Relaxed surfaces of Sc4O5F2 (I4cm)

Miller indices refer to the conventional cell with roughly a = 10.0 Å, c = 10.0 Å. A slab's termination, or an adsorbate's site, needn't be the most stable one. Unless it was free, the lattice is the bulk crystal's, which may come from another functional.

A (111) slab (32 F, 80 O and 64 Sc atoms), relaxed in r2SCAN with the first 78 atoms held:
176
Lattice="14.186 0 0 6.9593 12.3617 0 0 0 25.6183" pbc="T T F"
O 11.02 10.589 10.611
O 2.047 0.958 10.684
O 12.505 1.213 10.696
O 7.327 4.045 10.674
O 13.946 4.006 10.748
O 10.805 4.122 10.696
O 12.412 7.495 10.684
O 17.692 10.581 10.674
F 3.797 4.4 11.003
F 16.27 7.331 11.003
Sc 7.414 2.045 11.147
Sc 14.488 2.055 11.133
Sc 12.512 5.436 11.133
O 5.245 7.213 11.067
Sc 15.991 11.638 11.147
Sc 15.749 5.06 11.267
Sc 5.777 5.255 11.435
Sc 10.875 8.647 11.421
Sc 17.986 8.637 11.435
Sc 9.257 11.415 11.421
Sc 3.559 2.08 11.534
Sc 10.658 2.084 11.529
Sc 9.004 4.864 11.547
Sc 7.044 8.265 11.529
Sc 14.131 8.261 11.534
Sc 19.228 11.64 11.547
Sc 12.483 11.444 11.826
O 7.541 6.298 11.935
O 5.574 9.662 11.935
O 1.839 3.141 11.964
O 14.212 6.242 11.964
F 10.512 6.579 12.076
O 8.892 9.345 12.063
F 7.277 12.114 12.076
O 7.325 0.136 12.234
F 5.697 2.897 12.227
F 15.892 9.724 12.227
O 3.847 0.183 12.298
O 12.62 9.443 12.298
O 10.466 0.127 12.36
O 8.858 2.877 12.36
F 14.126 2.145 13.3
F 12.412 5.076 13.3
O 16.281 5.371 13.259
O 11.154 2.374 13.516
O 3.639 2.366 13.578
O 9.14 5.105 13.588
O 5.412 5.359 13.601
O 14.42 8.191 13.578
O 17.898 8.268 13.601
O 19.505 11.641 13.588
O 6.853 8.153 13.652
F 10.89 8.547 13.907
F 9.177 11.478 13.907
Sc 7.395 6.201 14.037
Sc 5.419 9.583 14.037
O 12.338 11.359 13.972
Sc 1.939 3.423 14.051
Sc 14.507 6.191 14.051
Sc 8.656 9.207 14.171
Sc 3.934 0.422 14.34
Sc 11.009 0.432 14.325
Sc 9.39 3.2 14.325
Sc 12.87 9.402 14.34
Sc 0.079 0.046 14.438
Sc 7.178 0.05 14.433
Sc 3.565 6.231 14.433
Sc 10.652 6.227 14.438
Sc 5.176 3.425 14.451
Sc 16.097 9.011 14.451
Sc 12.617 3.229 14.731
O 5.708 1.447 14.839
O 14.634 10.445 14.839
O 8.932 7.288 14.868
O 7.119 10.389 14.868
O 9.026 1.13 14.967
F 7.411 3.899 14.981
F 17.605 10.726 14.981
O 8.884 9.34 7.47
F 7.379 6.046 7.613
F 19.461 9.645 7.613
O 5.336 3.275 7.721
O 10.604 6.383 7.68
O 16.044 9.224 7.721
O 7.151 12.29 7.68
O 13.879 12.261 7.698
O 3.774 6.353 7.812
F 11.004 0.164 7.97
F 9.154 3.327 7.97
O 12.272 3.028 8.12
O 12.408 9.453 8.072
O 10.711 12.356 8.072
Sc 5.399 1.225 8.26
Sc 8.907 7.463 8.257
Sc 7.259 10.281 8.257
Sc 14.289 10.284 8.26
Sc 8.639 0.904 8.399
Sc 12.88 1.071 8.556
Sc 7.045 4.102 8.6
Sc 3.898 4.5 8.578
Sc 10.866 4.518 8.556
Sc 16.406 7.37 8.578
Sc 10.493 10.281 8.576
Sc 17.603 10.308 8.6
Sc 1.883 0.615 8.674
Sc 12.032 7.52 8.674
Sc 14.03 4.055 8.763
Sc 5.378 7.29 8.911
O 14.615 2.132 9.04
O 12.641 5.509 9.04
O 7.157 2.069 9.061
O 15.895 5.146 9.102
O 15.887 11.402 9.061
F 3.375 2.521 9.211
F 14.425 7.885 9.211
O 7.129 8.314 9.344
O 5.562 5.302 9.364
O 17.921 8.427 9.364
F 9.021 5.643 9.548
O 10.284 8.313 9.48
O 8.675 11.064 9.48
F 19.916 11.274 9.548
O 9.196 1.229 10.334
F 5.346 0.975 10.395
F 14.045 10.361 10.395
F 1.853 1.5 15.129
O 14.416 4.281 15.131
F 12.789 7.06 15.129
O 12.74 1.221 15.212
O 3.362 4.267 15.241
O 10.927 4.322 15.212
O 15.94 7.017 15.241
F 6.766 6.153 16.075
F 19.253 9.058 16.075
O 9.273 9.568 16.132
O 4.019 6.496 16.416
O 0.38 0.011 16.477
O 3.93 0.08 16.465
O 5.401 3.457 16.47
O 10.769 6.506 16.477
O 16.234 9.192 16.47
O 12.57 9.566 16.465
O 13.989 12.324 16.586
Sc 5.598 1.448 16.892
O 12.536 3.182 16.855
Sc 14.581 10.348 16.892
Sc 9.114 7.634 17.02
Sc 7.51 10.378 17.02
F 10.997 0.747 17.128
Sc 8.791 0.993 17.122
F 9.66 3.035 17.128
Sc 13.074 1.231 17.18
Sc 3.831 4.578 17.243
Sc 11.1 4.608 17.18
Sc 16.442 7.274 17.243
Sc 10.659 10.378 17.249
Sc 2.065 0.849 17.305
Sc 14.355 4.246 17.295
Sc 12.326 7.563 17.305
Sc 6.993 4.297 17.363
Sc 17.747 10.167 17.363
Sc 5.486 7.354 17.55
O 7.28 8.403 17.627
O 16.102 5.267 17.707
O 7.272 2.281 17.795
O 14.78 2.26 17.803
F 3.545 2.351 17.85
F 8.739 5.495 17.759
O 12.834 5.59 17.803
F 14.36 8.117 17.85
F 19.648 11.1 17.759
O 16.128 11.399 17.795
O 10.705 8.502 18.101
O 9.047 11.338 18.101
O 5.553 5.381 18.26
O 17.986 8.38 18.26

A (110) slab (16 F, 40 O and 32 Sc atoms), relaxed in r2SCAN with the first 34 atoms held:
88
Lattice="8.7144 0 0 -3.0499 8.1632 0 0 0 29.2191" pbc="T T F"
O 4.815 0.659 12.623
Sc 2.838 1.247 12.633
Sc 3.007 7.177 12.633
F 0.353 1.165 12.727
O 6.437 2.997 12.715
F 3.8 4.82 12.727
O 1.927 3.139 12.826
O 5.098 6.985 12.826
Sc -0.117 3.298 12.988
Sc 5.962 5.126 12.988
O -0.654 5.337 12.978
F 1.946 6.106 14.235
F -0.843 8.042 14.235
Sc 5.607 1.802 14.265
O 3.562 2.004 14.404
O 3.463 8.12 14.404
Sc 2.679 3.861 14.61
Sc 5.511 7.942 14.61
O 0.631 4.038 14.816
O 6.394 6.086 14.816
F 7.828 2.025 14.984
F 5.039 3.96 14.984
Sc -0.275 5.883 14.954
Sc 3.13 1.044 16.231
O 5.229 1.256 16.241
Sc 2.715 7.379 16.231
O 2.266 2.904 16.393
O 4.759 7.22 16.393
F 0.968 0.738 16.492
F 3.185 5.247 16.492
O 0.555 7.078 16.505
Sc 0.174 3.095 16.586
O -1.068 4.741 16.596
Sc 5.671 5.328 16.586
F 3.414 2.235 7.385
O 5.097 4.248 7.509
O 6.993 1.112 7.578
F 2.701 6.267 7.691
Sc 5.522 2.258 7.892
Sc 3.205 4.352 7.903
Sc 3.568 7.822 8.817
O -0.61 5.213 9.001
O 1.931 3.37 9.074
Sc 6.085 5.201 9.108
O 5.379 7.067 9.068
O 4.765 0.864 9.189
Sc -0.183 3.28 9.279
Sc 2.789 1.33 9.502
O 6.454 3.057 9.563
F 0.582 1.327 9.719
F 3.921 4.869 9.766
O 6.854 0.189 10.868
Sc 5.62 1.813 11.045
O 3.566 2.359 10.989
Sc -0.211 5.933 11.012
Sc 5.811 7.729 10.984
O -0.74 8.055 10.981
O 0.259 3.828 11.07
Sc 2.375 4.148 11.111
O 6.385 5.702 11.056
O 1.819 6.071 11.305
O 7.701 1.99 17.915
Sc 8.257 0.066 18.109
O 3.092 7.91 18.149
O 3.553 1.621 18.163
Sc 5.671 1.851 18.207
Sc 2.978 3.647 18.235
O 5.142 3.973 18.238
Sc -0.262 5.894 18.174
O -2.316 6.44 18.23
O 0.971 4.271 18.351
F 1.089 0.788 19.453
F 3.414 5.408 19.5
Sc 5.621 5.412 19.717
O 0.572 7.138 19.656
Sc 2.649 7.362 19.94
O -1.117 4.946 20.03
Sc 3.253 1.119 20.111
O 4.763 7.451 20.145
O 5.272 1.131 20.218
O 2.546 2.986 20.151
Sc 0.736 3.74 20.402
Sc 0.373 0.27 21.316
Sc -0.36 6.34 21.327
F -0.131 2.185 21.528
O 1.111 5.194 21.641
O 2.265 0.166 21.711
F 6.246 6.317 21.834

A (101) slab (16 F, 40 O and 32 Sc atoms), relaxed in r2SCAN with the first 35 atoms held:
88
Lattice="8.7144 0 0 -2.8322 8.2413 0 0 0 27.9721" pbc="T T F"
O -0.772 8.235 11.283
O 7.866 2.334 11.419
Sc 5.818 2.067 11.471
Sc 0.039 6.192 11.465
F 3.458 2.442 11.57
O 0.85 4.229 11.69
Sc 2.826 7.297 12.763
O -1.165 5.359 12.926
F 5.312 7.338 12.88
O 4.935 0.969 12.981
Sc 2.889 0.748 13.089
Sc -0.392 3.405 13.115
O 6.231 3.143 13.185
O 3.444 5.225 13.16
F 0.669 1.483 13.251
O 0.85 6.997 13.268
Sc 5.547 5.071 13.43
O 3.268 2.195 14.542
Sc 5.366 2.081 14.721
Sc -0.392 6.191 14.703
F 3.458 8.011 14.745
O 0.676 4.274 14.829
O -0.849 8.196 14.761
Sc 8.65 0.046 15.017
Sc 2.872 4.17 15.01
O 6.231 6.264 14.965
F 7.529 2.156 15.116
O 4.991 4.041 15.236
Sc 2.732 1.176 16.309
F 0.669 7.053 16.426
O 0.687 1.238 16.527
O 3.268 5.58 16.472
Sc 0.232 3.244 16.635
O 4.892 1.264 16.706
Sc 5.366 5.484 16.661
F 1.108 4.607 7.144
O 6.537 6.153 7.438
O 5.063 3.845 7.518
O 3.381 1.999 7.728
Sc 3.014 3.963 7.842
O 6.773 0.4 7.912
Sc 5.353 1.919 7.885
Sc -0.214 6.199 7.884
Sc -2.746 8.044 8.076
F 1.714 6.96 8.161
O -0.701 8.025 8.263
Sc 5.778 5.091 8.985
O 3.698 5.305 9.213
O 0.438 1.373 9.408
F 6.542 2.965 9.362
Sc 2.515 1.27 9.479
O 2.068 3.364 9.545
Sc 3.288 7.319 9.463
O -0.698 5.259 9.606
F 4.706 1.108 9.743
O 5.459 7.091 9.738
Sc 0.06 3.335 9.966
O 2.068 6.441 10.979
F 5.194 4.377 11.129
Sc 2.858 4.526 11.101
O 6.567 0.164 11.187
Sc -0.095 0.351 11.163
O 4.929 7.534 16.747
O 2.369 3.132 16.823
F -1.22 4.998 16.753
Sc 2.879 7.558 16.997
O 7.623 2.448 18.031
F 2.389 0.225 18.258
Sc 8.45 0.515 18.267
Sc 2.71 4.518 18.252
O 0.671 4.347 18.381
O 4.882 4.312 18.375
Sc 5.634 2.218 18.575
O 2.053 6.485 18.668
F 6.398 6.676 18.72
O 6.505 0.237 18.77
Sc -0.044 6.263 18.899
Sc -0.397 3.231 19.787
O 4.489 1.301 19.909
F 2.628 3.244 19.936
O 0.563 1.395 19.972
Sc 2.573 1.052 20.146
Sc 5.793 5.001 20.079
Sc 2.453 7.691 20.173
O 6.353 3.128 20.289
O -0.954 5.175 20.254
O 0.426 7.457 20.541
F 4.138 6.227 20.718

A (112) slab (24 F, 60 O and 48 Sc atoms), relaxed in r2SCAN with the first 48 atoms held:
132
Lattice="8.7144 0 0 0 14.3191 0 0 0 28.1168" pbc="T T F"
O 0.349 1.784 11.625
O 0.349 5.376 11.625
O 7.701 10.739 12.162
F 3.501 0.374 12.504
O 3.508 3.58 12.492
F 3.501 6.785 12.504
O 7.767 7.366 12.524
O 7.767 14.113 12.524
Sc 5.704 3.58 12.701
Sc 5.722 7.504 12.727
Sc 5.704 10.739 12.701
Sc 5.722 13.974 12.727
O 7.823 3.58 12.961
O 6.1 1.631 13.273
O 6.1 5.528 13.273
Sc 8.49 9.136 13.282
Sc 8.49 12.343 13.282
F 2.262 9.042 13.363
F 2.262 12.437 13.363
Sc 8.199 1.621 13.484
Sc 8.199 5.538 13.484
F 1.647 1.883 13.79
F 1.647 5.277 13.79
O 6.514 9.146 13.869
O 6.514 12.332 13.869
O 4.5 10.739 14.383
Sc 3.064 3.58 14.571
O 4.816 7.366 14.572
O 4.816 14.113 14.572
Sc 2.768 0 14.749
Sc 2.768 7.16 14.749
F 0.408 7.534 14.65
O 0.394 10.739 14.653
F 0.408 13.945 14.65
O 5.206 3.58 14.777
Sc 2.497 10.739 14.964
Sc 5.564 1.621 15.312
Sc 5.564 5.538 15.312
O 3.52 1.784 15.471
O 3.52 5.376 15.471
Sc 5.272 9.136 15.515
Sc 5.272 12.343 15.515
O 7.724 1.895 15.613
O 7.724 5.265 15.613
O 3.181 8.943 15.706
O 3.181 12.536 15.706
O 1.819 3.58 16.243
O 6.34 10.739 16.574
O 2.581 1.894 7.571
O 2.581 5.266 7.571
O 5.289 3.58 8.199
O 5.246 0.134 8.389
Sc 3.133 3.58 8.386
O 5.246 7.025 8.389
Sc 3.224 0.47 8.603
Sc 3.224 6.69 8.603
O 1.118 10.739 8.644
Sc 3.04 10.739 8.867
O 5.276 10.739 8.935
Sc 5.8 1.955 9.221
Sc 5.8 5.205 9.221
F 7.893 1.665 9.35
F 7.893 5.495 9.35
O 3.436 8.769 9.26
O 3.436 12.709 9.26
Sc 5.49 8.768 9.426
Sc 5.49 12.71 9.426
F 7.569 8.765 9.65
F 7.569 12.714 9.65
O 3.912 1.934 9.932
O 3.912 5.225 9.932
O 1.726 3.58 10.237
O 1.899 0.215 10.285
O 1.899 6.944 10.285
Sc 0.346 10.739 10.376
Sc 8.615 0.028 10.629
Sc 8.615 7.132 10.629
O 6.354 3.58 10.721
F 6.098 0.344 10.781
Sc 8.414 3.58 10.832
F 6.098 6.815 10.781
O 2.53 10.739 10.871
Sc 2.751 8.714 11.175
Sc 2.751 12.765 11.175
Sc 2.474 1.988 11.269
Sc 2.474 5.172 11.269
O 0.707 8.931 11.433
O 0.707 12.547 11.433
O 4.912 9.073 11.631
O 4.912 12.406 11.631
O 1.94 0.191 16.652
Sc 8.676 0.385 16.666
Sc 8.553 3.58 16.741
Sc 8.676 6.775 16.666
O 1.94 6.969 16.652
Sc 8.506 10.739 16.672
O 1.841 10.739 17.025
F 5.328 7.828 17.079
F 5.328 13.651 17.079
Sc 2.677 2.014 17.354
Sc 2.677 5.145 17.354
O 0.188 8.783 17.423
O 0.188 12.695 17.423
F 5.202 1.925 17.503
F 5.202 5.235 17.503
Sc 2.349 8.798 17.453
Sc 2.349 12.681 17.453
O 0.619 1.939 17.95
O 0.619 5.22 17.95
O 7.331 0.253 18.278
O 7.331 6.906 18.278
O 3.395 3.58 18.525
O 7.393 3.58 18.592
F 3.879 9.505 18.551
F 3.879 11.974 18.551
Sc 5.679 10.739 18.725
F 3.336 0.381 18.815
F 3.336 6.779 18.815
Sc 5.36 0.152 18.935
Sc 5.36 7.008 18.935
Sc 5.343 3.58 19.044
O 7.818 10.739 18.981
Sc 7.955 8.683 19.233
Sc 7.955 12.796 19.233
Sc 7.927 1.73 19.402
Sc 7.927 5.43 19.402
O 6.054 8.845 19.595
O 6.054 12.633 19.595
O 5.956 1.794 19.989
O 5.956 5.365 19.989
F 0.012 7.168 20.426
F 0.012 14.311 20.426
